Relaxed point defects in KAgLa2Te4 (P21/c)

Each is one defect in a periodic cell, named by the atoms that it adds and removes. Nearby atoms may have rearranged, and its site needn't be the most stable one. Unless it was free, the lattice is the bulk crystal's, which may come from another functional.

Te in place of one La atom (Ag8K8La15Te33, charge -1), loosely relaxed in r2SCAN+rVV10:
64
Lattice="1.3622 9.2936 -7.942 1.3622 -9.2936 -7.942 -15.5337 0 -0.0122" pbc="T T T"
La -1.175 -1.123 -14.553
K -5.427 1.119 -13.931
La -9.784 -1.222 -13.235
Te 0.465 1.162 -12.89
Ag -12.462 -3.5 -12.212
Te -3.379 -1.148 -12.2
Te -3.379 3.477 -12.242
Te -8.091 1.127 -11.654
Te -8.103 -3.479 -11.602
Ag 1.073 3.537 -11.444
Te -11.871 -5.878 -10.788
Te -11.958 -1.104 -10.849
Te -11.67 3.586 -10.822
La -1.825 -3.497 -10.61
La -1.798 1.202 -10.585
La -1.887 5.792 -10.582
K -6.082 -5.822 -9.997
K -6.082 -1.153 -9.965
K -6.164 3.564 -9.981
La -10.332 -3.472 -9.279
La -10.318 1.142 -9.279
Te -10.136 5.738 -9.253
Te -0.345 -1.176 -8.966
Te -0.267 -5.779 -8.94
Te -0.256 3.541 -8.939
Te -4.077 -8.125 -8.259
Te -3.993 -3.484 -8.297
Ag -13.105 -1.179 -8.303
Te -4.077 1.189 -8.273
Ag -13.156 8.158 -8.26
Te -4.084 5.827 -8.215
Te -8.728 -5.882 -7.766
Te -8.748 -1.132 -7.708
Te -8.834 3.507 -7.653
Te -8.868 7.993 -7.666
Ag 0.303 -8.154 -7.512
Ag 0.275 1.177 -7.513
Te -12.574 -3.574 -6.989
Te -12.477 -8.052 -6.904
Te -12.505 1.151 -6.872
Te -12.743 5.801 -6.766
La -2.474 -5.824 -6.606
La -2.546 -1.122 -6.621
La -2.498 3.48 -6.622
K -6.596 -3.499 -6.223
K -6.778 1.159 -5.969
K -6.794 5.799 -5.952
La -10.84 -5.737 -5.296
La -10.951 -1.259 -5.287
La -11.122 3.573 -5.298
Te -1.046 -3.439 -4.988
Te -0.938 1.137 -4.961
Te -1.048 5.847 -5.02
Ag -13.814 -3.537 -4.515
Te -4.751 -1.154 -4.266
Te -4.741 3.486 -4.295
Te -9.091 -3.467 -4.14
Te -9.487 1.183 -3.738
Ag -0.429 3.521 -3.548
Te -13.072 -1.447 -2.787
La -3.184 1.179 -2.64
K -7.53 -1.215 -2.038
La -11.669 1.076 -1.352
Te -1.718 -1.188 -1.039

Te in place of one La atom (Ag8K8La15Te33, charge -3), loosely relaxed in r2SCAN+rVV10:
64
Lattice="1.3622 9.2936 -7.942 1.3622 -9.2936 -7.942 -15.5337 0 -0.0122" pbc="T T T"
La -1.135 -1.134 -14.54
K -5.402 1.169 -13.983
La -9.613 -1.178 -13.286
Te 0.436 1.158 -12.887
Ag -12.291 -3.521 -12.462
Te -3.321 -1.114 -12.169
Te -3.328 3.454 -12.193
Te -8.019 1.14 -11.817
Te -8.054 -3.54 -11.712
Ag 1.072 3.538 -11.453
Te -11.849 -1.177 -11.129
Te -11.727 3.404 -10.959
Te -11.751 -5.795 -10.897
La -1.821 -3.478 -10.57
La -1.762 1.187 -10.551
La -1.849 5.825 -10.59
K -6.108 -5.794 -9.977
K -6.159 -1.128 -10.017
K -6.154 3.418 -10.011
La -10.26 -3.375 -9.363
La -10.249 5.738 -9.351
Te -0.263 -5.766 -8.934
Te -0.274 -1.178 -8.926
Te -0.276 3.58 -8.933
Ag -12.915 -1.236 -8.57
Ag -12.996 8.082 -8.422
Te -4.057 1.171 -8.277
Te -4.072 -8.123 -8.225
Te -4.053 -3.486 -8.246
Te -4.061 5.843 -8.242
Te -11.061 0.97 -7.861
Te -8.756 -5.849 -7.779
Te -8.732 8.164 -7.738
Te -8.498 -1.447 -7.627
Ag 0.037 1.207 -7.561
Te -8.506 3.769 -7.64
Ag 0.288 -8.119 -7.484
Te -12.541 5.691 -7.082
Te -12.488 -8.119 -7.02
Te -12.554 -3.527 -7.04
La -2.462 -5.801 -6.59
La -2.572 -1.148 -6.621
La -2.56 3.506 -6.615
K -6.857 1.163 -6.117
Te -13.163 1.253 -6.115
K -6.716 -3.659 -5.935
K -6.718 5.982 -5.924
La -10.884 3.381 -5.562
La -10.947 -1.126 -5.506
La -10.932 -5.851 -5.331
Te -1.005 -3.421 -4.994
Te -1.01 5.818 -5.004
Te -1.12 1.163 -4.931
Ag -13.627 -3.569 -4.439
Te -4.77 -1.153 -4.267
Te -4.761 3.523 -4.267
Te -9.398 -3.497 -3.766
Te -9.375 1.148 -3.735
Ag -0.328 3.5 -3.511
Te -13.212 -1.189 -3.015
La -3.239 1.194 -2.604
K -7.467 -1.187 -2.038
La -11.64 1.118 -1.438
Te -1.688 -1.158 -1.026

Te in place of one La atom (Ag8K8La15Te33, charge -2, atomic moments summing to 0.6 μB), loosely relaxed in r2SCAN+rVV10:
64
Lattice="1.3622 9.2936 -7.942 1.3622 -9.2936 -7.942 -15.5337 0 -0.0122" pbc="T T T"
La -1.14 -1.13 -14.558
K -5.411 1.159 -13.987
La -9.65 -1.163 -13.23
Te 0.435 1.16 -12.907
Ag -12.341 -3.472 -12.386
Te -3.341 -1.128 -12.198
Te -3.345 3.465 -12.225
Te -8.029 1.145 -11.792
Te -8.085 -3.549 -11.69
Ag 1.066 3.545 -11.483
Te -11.855 -1.151 -10.994
Te -11.741 3.399 -10.919
La -1.836 -3.486 -10.594
La -1.781 1.189 -10.588
La -1.859 5.82 -10.609
K -6.098 -5.786 -9.96
K -6.141 -1.137 -10.041
K -6.128 3.415 -10.018
La -10.347 -3.453 -9.375
La -10.328 5.77 -9.351
Te -0.253 -5.759 -8.95
Te -0.303 -1.194 -8.971
Te -0.275 3.582 -8.962
Ag -12.916 -1.067 -8.407
Ag -13.016 8.077 -8.433
Te -4.053 -8.117 -8.252
Te -4.065 -3.48 -8.256
Te -4.065 1.17 -8.286
Te -4.071 5.832 -8.247
Te -10.63 1.066 -7.852
Te -8.768 -5.827 -7.753
Te -8.563 3.697 -7.666
Te -8.763 8.121 -7.705
Te -8.545 -1.432 -7.648
Ag 0.011 1.206 -7.612
Ag 0.277 -8.115 -7.506
Te -12.495 -8.123 -7.009
Te -12.542 -3.487 -7.005
Te -12.555 5.713 -7.02
La -2.463 -5.798 -6.605
La -2.567 -1.147 -6.645
La -2.539 3.504 -6.631
Te -13.048 1.12 -6.399
K -6.808 1.157 -6.061
K -6.72 -3.629 -5.924
K -6.735 5.925 -5.922
La -10.898 3.388 -5.482
La -10.892 -1.155 -5.428
La -10.95 -5.855 -5.304
Te -1.013 -3.415 -5.012
Te -1.04 1.149 -4.97
Te -1.015 5.831 -5.018
Ag -13.686 -3.584 -4.419
Te -4.766 -1.145 -4.276
Te -4.755 3.504 -4.285
Te -9.409 -3.495 -3.721
Te -9.372 1.149 -3.691
Ag -0.376 3.503 -3.543
Te -13.211 -1.16 -3.038
Te -13.142 3.421 -3.034
La -3.205 1.194 -2.632
K -7.462 -1.187 -2.006
La -11.636 1.115 -1.396
Te -1.683 -1.163 -1.047

K in place of one Te atom (Ag8K9La16Te31, charge +1), loosely relaxed in r2SCAN+rVV10:
64
Lattice="1.3622 9.2936 -7.942 1.3622 -9.2936 -7.942 -15.5337 0 -0.0122" pbc="T T T"
La -1.133 -1.178 -14.559
K -5.343 1.141 -13.938
La -9.658 -1.161 -13.309
Te 0.472 1.102 -12.929
Ag -12.358 -3.386 -12.42
Te -3.324 -1.157 -12.186
Te -3.366 3.409 -12.183
Te -8.041 -3.415 -11.697
Te -7.972 1.082 -11.594
Ag 0.974 3.42 -11.459
Te -11.715 3.498 -11.059
Te -11.873 -1.029 -11.005
Te -11.81 -5.692 -10.862
La -1.817 -3.479 -10.574
La -1.879 5.745 -10.568
La -1.693 1.117 -10.535
K -6.025 -5.772 -9.973
K -5.97 -1.199 -9.915
K -6.044 3.505 -9.917
La -10.226 -3.316 -9.358
La -10.301 1.143 -9.264
La -10.284 5.881 -9.318
Te -0.369 -5.909 -9.01
Te -0.158 -1.273 -8.897
Te -0.202 3.517 -8.924
Ag -13.078 8.271 -8.424
Te -4.071 -8.19 -8.284
Te -4.009 1.172 -8.275
Te -4.018 -3.514 -8.212
Te -4.047 5.797 -8.219
Ag -12.478 -1.496 -8.1
Te -8.743 -5.712 -7.71
Te -8.624 -1.084 -7.655
Te -8.765 3.53 -7.714
Te -8.751 8.202 -7.707
Ag 0.301 -8.218 -7.53
Ag 0.272 1.127 -7.511
Te -12.578 5.853 -7.056
K -13.894 -4.209 -7.034
Te -12.502 1.278 -6.98
Te -12.46 -7.938 -6.947
La -2.506 -1.127 -6.658
La -2.573 -5.918 -6.613
La -2.44 3.459 -6.601
K -6.7 -3.493 -5.976
K -6.698 1.228 -5.985
K -6.724 5.847 -6
La -10.916 -1.055 -5.386
La -11.001 3.562 -5.371
La -10.676 -5.947 -5.215
Te -1.086 -3.519 -5.036
Te -0.908 1.089 -4.959
Te -0.975 5.826 -4.985
Te -4.745 -1.209 -4.295
Te -4.704 3.505 -4.293
Te -9.445 -3.443 -3.758
Te -9.429 1.263 -3.748
Ag -0.4 3.457 -3.567
Ag -14.373 -3.397 -3.504
Te -13.197 -1.01 -3.042
La -3.214 1.1 -2.707
K -7.435 -1.161 -2.038
La -11.626 1.237 -1.378
Te -1.676 -1.235 -1.064

K in place of one Te atom (Ag8K9La16Te31, charge +3), loosely relaxed in r2SCAN+rVV10:
64
Lattice="1.3622 9.2936 -7.942 1.3622 -9.2936 -7.942 -15.5337 0 -0.0122" pbc="T T T"
La -1.136 -1.207 -14.553
K -5.331 1.126 -13.932
La -9.617 -1.174 -13.38
La -9.342 3.247 -13.069
Te 0.471 1.053 -12.893
Ag -12.395 -3.448 -12.452
Te -3.361 -1.195 -12.209
Te -3.381 3.437 -12.214
Te -7.942 -3.495 -11.796
Te -7.957 1.013 -11.556
Ag 0.964 3.389 -11.479
Te -11.751 -1.154 -10.978
Te -11.729 3.434 -10.968
Te -11.815 -5.708 -10.848
La -1.919 -3.574 -10.636
La -1.806 1.142 -10.593
La -1.848 5.728 -10.576
K -5.973 -5.794 -9.911
K -5.967 -1.245 -9.879
K -6.023 3.486 -9.909
La -10.015 -3.451 -9.544
La -10.273 5.835 -9.294
La -10.238 1.129 -9.225
Ag -13.433 -0.237 -9.098
Te -0.31 -5.901 -8.984
Te -0.304 8.035 -8.996
Te -0.392 -1.283 -8.935
Te -0.192 3.48 -8.936
Ag -13.103 8.265 -8.412
Te -4.05 -8.208 -8.267
Te -4.046 1.148 -8.262
Te -4.02 -3.537 -8.189
Te -4.009 5.766 -8.232
Te -8.795 -5.73 -7.662
Te -8.761 3.49 -7.672
Te -8.747 8.181 -7.707
Te -8.818 -1.243 -7.605
Ag 0.258 -8.239 -7.509
Ag 0.205 1.151 -7.469
K -13.95 -3.662 -7.367
Te -12.597 5.829 -7.061
Te -12.492 -7.985 -6.894
Te -12.485 1.084 -6.877
La -2.54 -5.943 -6.607
La -2.611 -1.144 -6.587
La -2.443 3.428 -6.613
K -6.658 5.805 -6.063
K -6.702 -3.525 -5.954
K -6.717 1.144 -5.993
La -11.043 3.55 -5.419
Te -1.024 -3.529 -5.068
La -10.785 -0.961 -5.117
Te -0.992 5.793 -4.955
Te -0.908 1.036 -4.938
Te -4.733 3.422 -4.326
Te -4.775 -1.233 -4.243
Te -9.455 -3.501 -3.734
Te -9.393 1.318 -3.648
Ag -0.427 3.414 -3.574
Ag -14.389 -3.456 -3.44
Te -13.195 -1.052 -3.02
La -3.205 1.082 -2.674
K -7.399 -1.198 -1.98
La -11.671 1.223 -1.311

K in place of one Te atom (Ag8K9La16Te31, charge -1), loosely relaxed in r2SCAN+rVV10:
64
Lattice="1.3622 9.2936 -7.942 1.3622 -9.2936 -7.942 -15.5337 0 -0.0122" pbc="T T T"
La -1.188 -1.204 -14.579
K -5.455 1.205 -13.922
La -9.673 -1.094 -13.296
Te 0.406 1.049 -12.925
Ag -12.376 -3.326 -12.399
Te -3.4 -1.169 -12.211
Te -3.372 3.395 -12.166
Te -8.051 -3.38 -11.695
Te -8.049 1.165 -11.564
Ag 0.966 3.385 -11.471
Te -11.909 -0.928 -11.09
Te -11.874 -5.628 -10.818
Te -11.865 3.394 -10.746
La -1.908 -3.511 -10.605
La -1.773 5.709 -10.612
La -1.739 1.075 -10.538
K -6.157 -5.797 -9.932
K -6.047 -1.175 -9.903
K -6.064 3.456 -9.868
La -10.247 -3.238 -9.36
La -10.384 5.902 -9.374
La -10.303 1.137 -9.198
Te -0.5 -5.972 -9.057
Te -0.191 -1.325 -8.948
Te -0.248 3.443 -8.921
Te -4.107 -8.172 -8.252
Te -4.023 5.763 -8.268
Ag -13.108 8.317 -8.341
Te -4.075 -3.55 -8.208
Ag -12.453 -1.323 -8.196
Te -4.011 1.082 -8.235
Te -8.796 3.557 -7.667
Te -8.784 8.227 -7.706
Te -8.913 -5.655 -7.638
K -13.769 -4.202 -7.6
Te -8.633 -1.138 -7.577
Ag 0.281 -8.23 -7.508
Ag 0.277 1.054 -7.506
Te -12.596 5.876 -7.008
Te -12.522 -7.876 -6.91
Te -12.551 1.306 -6.87
La -2.545 -5.894 -6.565
La -2.458 -1.251 -6.627
La -2.484 3.418 -6.618
K -6.776 1.189 -5.961
K -6.768 5.858 -6.049
K -6.768 -3.544 -5.936
La -11.064 -1.226 -5.372
La -11.019 3.553 -5.333
La -10.927 -5.737 -5.102
Te -0.86 -3.578 -5.038
Te -0.97 1.056 -4.963
Te -1.026 5.79 -4.984
Ag -13.075 -3.478 -4.538
Te -4.75 -1.287 -4.311
Te -4.777 3.47 -4.311
Te -9.5 1.213 -3.725
Te -9.333 -3.437 -3.599
Ag -0.439 3.414 -3.57
Te -13.322 -0.99 -2.953
La -3.296 1.049 -2.723
K -7.455 -1.128 -2.011
La -11.699 1.23 -1.378
Te -1.718 -1.234 -1.056

K in place of one Te atom (Ag8K9La16Te31, charge +2, atomic moments summing to 0.4 μB), loosely relaxed in r2SCAN+rVV10:
64
Lattice="1.3622 9.2936 -7.942 1.3622 -9.2936 -7.942 -15.5337 0 -0.0122" pbc="T T T"
La -1.131 -1.191 -14.554
K -5.321 1.139 -13.931
La -9.618 -1.154 -13.343
Te 0.482 1.082 -12.914
Ag -12.362 -3.395 -12.443
Te -3.318 -1.177 -12.174
Te -3.357 3.404 -12.185
Te -8.022 -3.427 -11.69
Te -7.951 1.064 -11.579
Ag 0.984 3.402 -11.46
Te -11.703 3.511 -11.061
Te -11.843 -1.037 -11.016
Te -11.81 -5.679 -10.862
La -1.84 -3.535 -10.595
La -1.712 1.122 -10.553
La -1.87 5.731 -10.563
K -6.002 -5.791 -9.949
K -5.956 -1.222 -9.888
K -6.022 3.501 -9.909
La -10.2 -3.323 -9.411
La -10.273 1.188 -9.269
La -10.259 5.885 -9.326
Te -0.337 -5.918 -8.993
Te -0.304 8.041 -9
Te -0.193 -1.316 -8.883
Te -0.182 3.495 -8.922
Ag -12.926 -1.049 -8.458
Ag -13.085 8.28 -8.418
Te -4.058 -8.203 -8.278
Te -3.999 1.149 -8.272
Te -4.002 -3.525 -8.201
Te -4.031 5.782 -8.214
Te -8.757 -5.692 -7.715
Te -8.709 -1.113 -7.652
Te -8.755 3.536 -7.7
Te -8.732 8.207 -7.707
Ag 0.303 -8.24 -7.517
Ag 0.255 1.118 -7.51
K -13.876 -4.106 -7.065
Te -12.558 5.854 -7.059
Te -12.455 -7.946 -6.922
Te -12.49 1.253 -6.94
La -2.559 -5.94 -6.608
La -2.535 -1.144 -6.619
La -2.435 3.442 -6.604
K -6.688 -3.499 -5.975
K -6.693 1.2 -5.995
K -6.695 5.839 -5.998
La -10.986 3.588 -5.371
La -10.9 -1.026 -5.331
La -10.651 -5.96 -5.197
Te -1.066 -3.534 -5.038
Te -0.896 1.064 -4.953
Te -0.97 5.807 -4.976
Te -4.743 -1.222 -4.278
Te -4.706 3.471 -4.302
Te -9.435 -3.436 -3.762
Te -9.428 1.258 -3.737
Ag -0.409 3.434 -3.566
Ag -14.427 -3.39 -3.408
Te -13.188 -1.008 -3.034
La -3.203 1.089 -2.696
K -7.406 -1.173 -2.022
La -11.633 1.25 -1.36

K in place of one La atom (Ag8K9La15Te32, charge -2), relaxed in r2SCAN+rVV10:
64
Lattice="1.3622 9.2936 -7.942 1.3622 -9.2936 -7.942 -15.5337 0 -0.0122" pbc="T T T"
La -1.172 -1.146 -14.537
K -5.364 1.169 -13.993
La -9.662 -1.152 -13.232
Te 0.416 1.128 -12.896
Ag -12.377 -3.518 -12.374
Te -3.364 -1.136 -12.168
Te -3.363 3.465 -12.198
Te -7.961 1.163 -11.827
Te -8.085 -3.477 -11.624
Ag 0.972 3.49 -11.458
Te -11.91 -1.178 -10.994
Te -11.812 3.528 -10.979
La -1.854 -3.493 -10.564
La -1.785 1.178 -10.55
La -1.851 5.786 -10.569
K -6.094 -5.792 -9.962
K -6.148 -1.139 -9.935
K -6.13 3.45 -9.933
La -10.325 -3.408 -9.299
K -10.182 1.166 -9.268
La -10.328 5.793 -9.292
Te -0.33 8.104 -8.952
Te -0.256 -5.769 -8.926
Te -0.334 -1.195 -8.941
Te -0.259 3.525 -8.913
Ag -13.03 -1.123 -8.411
Ag -13.039 8.134 -8.413
Te -4.042 -8.128 -8.261
Te -4.06 1.161 -8.252
Te -4.067 -3.49 -8.219
Te -4.065 5.812 -8.217
Te -8.752 -5.813 -7.728
Te -8.765 8.15 -7.672
Te -8.668 -1.321 -7.552
Te -8.663 3.672 -7.578
Ag 0.28 -8.135 -7.491
Ag 0.29 1.157 -7.485
Te -12.494 -8.094 -6.965
Te -12.571 -3.521 -7.009
Te -12.587 5.768 -6.995
Te -12.546 1.161 -6.816
La -2.483 -5.816 -6.591
La -2.549 -1.15 -6.603
La -2.499 3.466 -6.603
K -6.804 1.17 -6.015
K -6.751 -3.567 -5.92
K -6.752 5.902 -5.912
La -10.973 -1.184 -5.383
La -10.95 3.493 -5.398
La -10.944 -5.81 -5.317
Te -1.023 -3.449 -4.982
Te -0.97 1.129 -4.951
Te -1.03 5.826 -4.987
Ag -13.713 -3.439 -4.454
Te -4.739 3.489 -4.274
Te -4.752 -1.161 -4.234
Te -9.432 -3.505 -3.663
Te -9.411 1.164 -3.723
Ag -0.364 3.49 -3.523
Te -13.23 -1.1 -3.011
Te -13.141 3.449 -2.967
La -3.166 1.181 -2.631
K -7.466 -1.174 -1.997
La -11.627 1.141 -1.373

K in place of one La atom (Ag8K9La15Te32, charge -1, atomic moments summing to 0.7 μB), relaxed in r2SCAN+rVV10:
64
Lattice="1.3622 9.2936 -7.942 1.3622 -9.2936 -7.942 -15.5337 0 -0.0122" pbc="T T T"
La -1.172 -1.143 -14.537
K -5.355 1.168 -13.984
La -9.664 -1.15 -13.246
Te 0.439 1.127 -12.883
Ag -12.389 -3.512 -12.38
Te -3.357 -1.136 -12.158
Te -3.352 3.464 -12.198
Te -7.977 1.16 -11.832
Te -8.092 -3.47 -11.629
Ag 0.966 3.49 -11.455
Te -11.924 -1.18 -10.992
Te -11.818 3.529 -10.983
La -1.855 -3.502 -10.562
La -1.854 5.794 -10.563
La -1.782 1.18 -10.548
K -6.087 -5.791 -9.962
K -6.138 -1.138 -9.934
K -6.123 3.448 -9.931
La -10.317 -3.42 -9.301
K -10.179 1.163 -9.268
La -10.326 5.8 -9.292
Te -0.245 -5.767 -8.921
Te -0.323 -1.194 -8.937
Te -0.242 3.529 -8.906
Te -0.327 8.107 -8.946
Ag -13.04 -1.124 -8.414
Ag -13.048 8.13 -8.424
Te -4.043 -8.125 -8.256
Te -4.057 1.161 -8.25
Te -4.064 -3.489 -8.212
Te -4.064 5.811 -8.211
Te -8.757 -5.813 -7.73
Te -8.773 8.151 -7.675
Te -8.671 -1.323 -7.558
Te -8.676 3.673 -7.581
Ag 0.269 -8.13 -7.489
Ag 0.282 1.161 -7.489
Te -12.502 -8.095 -6.977
Te -12.584 -3.522 -7.014
Te -12.596 5.765 -7.003
Te -12.552 1.151 -6.817
La -2.479 -5.819 -6.596
La -2.55 -1.146 -6.598
La -2.498 3.467 -6.6
K -6.796 1.168 -6.014
K -6.742 -3.566 -5.915
K -6.743 5.903 -5.909
La -10.955 -1.192 -5.378
La -10.947 3.495 -5.387
La -10.945 -5.814 -5.325
Te -1.013 -3.452 -4.977
Te -1.022 5.83 -4.983
Te -0.954 1.126 -4.947
Ag -13.721 -3.443 -4.461
Te -4.74 3.487 -4.274
Te -4.747 -1.157 -4.232
Te -9.435 -3.507 -3.663
Te -9.418 1.165 -3.725
Ag -0.381 3.491 -3.526
Te -13.242 -1.101 -3.029
Te -13.157 3.45 -2.975
La -3.164 1.182 -2.627
K -7.457 -1.171 -1.994
La -11.633 1.143 -1.375

Ag in place of one Te atom (Ag9K8La16Te31, charge +3), loosely relaxed in r2SCAN+rVV10:
64
Lattice="1.3622 9.2936 -7.942 1.3622 -9.2936 -7.942 -15.5337 0 -0.0122" pbc="T T T"
La -1.205 -1.168 -14.462
K -5.342 1.153 -13.874
La -9.534 -1.382 -13.12
Te 0.36 -3.455 -12.866
Te 0.514 1.117 -12.814
Ag -12.433 -3.555 -12.337
Te -3.398 -1.132 -12.14
Te -3.399 3.473 -12.132
Te -8.119 1.115 -11.713
Te -8.012 -3.606 -11.589
Ag 0.946 3.511 -11.426
Te -11.832 -1.209 -10.936
Te -11.771 3.434 -10.912
La -1.923 -3.467 -10.56
La -1.759 1.184 -10.517
La -1.856 5.771 -10.509
K -5.978 -5.858 -9.855
K -6.032 -1.156 -9.891
K -6.031 3.441 -9.882
La -10.235 -3.524 -9.254
La -10.269 1.107 -9.293
La -10.288 5.806 -9.258
Ag -13.403 -4.768 -9.089
Te -0.377 -5.789 -8.905
Te -0.299 -1.223 -8.927
Te -0.192 3.532 -8.868
Ag -13.376 7.273 -8.946
Te -0.373 8.146 -8.914
Ag -13.079 -1.197 -8.426
Te -4 -8.131 -8.187
Te -4.06 -3.488 -8.166
Te -4.006 1.155 -8.221
Te -4.044 5.79 -8.16
Te -8.727 -1.192 -7.651
Te -8.725 3.45 -7.69
Te -8.828 -5.917 -7.631
Te -8.819 8.151 -7.595
Ag -0.221 -8.122 -7.506
Ag 0.246 1.144 -7.473
Te -12.479 1.142 -6.952
Te -12.51 -3.512 -6.868
Te -12.52 5.723 -6.907
La -2.516 -1.154 -6.575
La -2.451 3.455 -6.577
La -2.557 -5.798 -6.475
K -6.658 1.144 -5.989
K -6.711 5.797 -5.957
K -6.717 -3.515 -5.944
La -10.912 3.424 -5.408
La -10.941 -1.144 -5.341
La -10.832 -5.679 -5.144
Te -0.996 -3.442 -4.927
Te -0.886 1.087 -4.907
Ag -13.806 -3.502 -4.326
Te -4.736 3.494 -4.273
Te -4.743 -1.209 -4.233
Te -9.331 1.14 -3.738
Te -9.37 -3.437 -3.626
Ag -0.457 3.463 -3.558
Te -13.175 -1.091 -3.016
Te -13.11 3.341 -2.999
La -3.235 1.145 -2.701
K -7.342 -1.162 -1.894
La -11.43 1.079 -1.492

Ag in place of one Te atom (Ag9K8La16Te31, charge -1), relaxed in r2SCAN+rVV10:
64
Lattice="1.3622 9.2936 -7.942 1.3622 -9.2936 -7.942 -15.5337 0 -0.0122" pbc="T T T"
La -1.198 -1.137 -14.54
K -5.428 1.201 -13.94
La -9.64 -1.195 -13.315
Te 0.329 -3.447 -12.93
Te 0.413 1.12 -12.886
Ag -12.392 -3.457 -12.418
Te -3.399 -1.143 -12.176
Te -3.359 3.473 -12.204
Te -8.103 -3.485 -11.657
Te -8.072 1.15 -11.656
Ag 0.958 3.488 -11.452
Te -11.898 -1.026 -11.13
Te -11.858 3.344 -10.757
La -1.855 -3.474 -10.556
La -1.807 5.792 -10.59
La -1.78 1.159 -10.545
K -6.15 -5.825 -9.937
K -6.096 -1.181 -9.92
K -6.07 3.481 -9.945
La -10.406 -3.39 -9.361
La -10.344 5.811 -9.352
La -10.26 1.078 -9.284
Te -0.22 -5.737 -8.897
Te -0.245 -1.215 -8.935
Te -0.271 3.526 -8.907
Te -0.347 8.12 -8.94
Ag -12.819 -1.264 -8.464
Ag -13.079 8.136 -8.378
Te -4.066 -8.113 -8.251
Te -4.065 -3.492 -8.202
Te -4.047 1.138 -8.235
Te -4.054 5.816 -8.241
Te -8.908 -5.744 -7.683
Te -8.74 3.473 -7.7
Te -8.753 8.143 -7.711
Te -8.752 -1.224 -7.629
Ag 0.25 -8.121 -7.483
Ag 0.26 1.156 -7.496
Te -12.506 -8.077 -6.964
Ag -12.761 -3.518 -7.014
Te -12.518 1.209 -6.983
Te -12.57 5.748 -7.016
La -2.473 -5.812 -6.576
La -2.478 -1.168 -6.592
La -2.51 3.474 -6.597
K -6.772 -3.507 -5.953
K -6.777 1.137 -5.962
K -6.769 5.82 -5.986
La -11.192 -1.321 -5.443
La -10.979 3.454 -5.369
La -11.056 -5.799 -5.252
Te -0.903 -3.475 -4.999
Te -0.944 1.14 -4.945
Ag -13.504 -3.634 -4.442
Te -4.755 3.498 -4.258
Te -4.706 -1.159 -4.247
Te -9.518 1.088 -3.773
Te -9.433 -3.495 -3.696
Ag -0.439 3.507 -3.525
Te -13.322 -1.142 -2.991
Te -13.193 3.486 -3.001
La -3.165 1.197 -2.622
K -7.452 -1.164 -2.041
La -11.687 1.132 -1.405

Ag in place of one Te atom (Ag9K8La16Te31, charge +2, atomic moments summing to 0.3 μB), relaxed in r2SCAN+rVV10:
64
Lattice="1.3622 9.2936 -7.942 1.3622 -9.2936 -7.942 -15.5337 0 -0.0122" pbc="T T T"
La -1.116 -1.198 -14.531
K -5.336 1.114 -13.891
La -9.626 -1.284 -13.222
Te 0.349 -3.526 -12.87
Te 0.565 1.057 -12.903
Ag -12.432 -3.51 -12.29
Te -3.339 -1.213 -12.18
Te -3.318 3.414 -12.173
Te -8.133 1.135 -11.711
Te -8.075 -3.52 -11.624
Ag 0.949 3.425 -11.458
Te -11.855 -1.14 -10.918
Te -11.797 3.418 -10.9
Te -11.811 -5.856 -10.822
La -1.935 -3.603 -10.576
La -1.731 1.105 -10.584
La -1.782 5.714 -10.522
K -6.051 -5.881 -9.896
K -6.043 -1.193 -9.919
K -6.029 3.431 -9.897
Ag 1.561 -3.64 -9.624
La -10.261 -3.49 -9.25
La -10.25 1.127 -9.254
La -10.384 5.806 -9.229
Te -0.316 -1.341 -8.964
Te -0.181 -5.87 -8.883
Te -0.186 3.416 -8.896
Te -0.217 8.042 -8.918
Ag -13.081 -1.138 -8.375
Te -3.987 1.082 -8.261
Te -3.988 -8.184 -8.231
Te -4.064 -3.572 -8.176
Te -3.993 5.747 -8.182
Ag -13 8.36 -8.193
Te -8.842 -5.911 -7.63
Te -8.757 -1.194 -7.599
Te -8.768 3.47 -7.638
Te -8.785 8.111 -7.61
Ag 0.421 -8.252 -7.485
Ag 0.28 1.018 -7.512
Te -12.568 -3.569 -6.954
Te -12.488 1.173 -6.93
Te -12.628 5.787 -6.922
La -2.459 -5.895 -6.552
La -2.541 -1.23 -6.571
La -2.448 3.37 -6.596
K -6.704 5.757 -5.953
K -6.735 -3.558 -5.907
K -6.708 1.094 -5.948
La -11.041 -1.175 -5.288
La -10.998 3.483 -5.321
La -10.921 -5.702 -5.201
Te -0.979 -3.522 -4.976
Te -0.881 1.019 -4.947
Ag -13.771 -3.509 -4.377
Te -4.715 3.37 -4.271
Te -4.707 -1.255 -4.197
Te -9.474 1.129 -3.678
Te -9.459 -3.486 -3.622
Ag -0.407 3.38 -3.553
Te -13.288 -1.151 -2.94
La -3.123 1.069 -2.633
K -7.389 -1.203 -1.933
La -11.625 1.058 -1.385
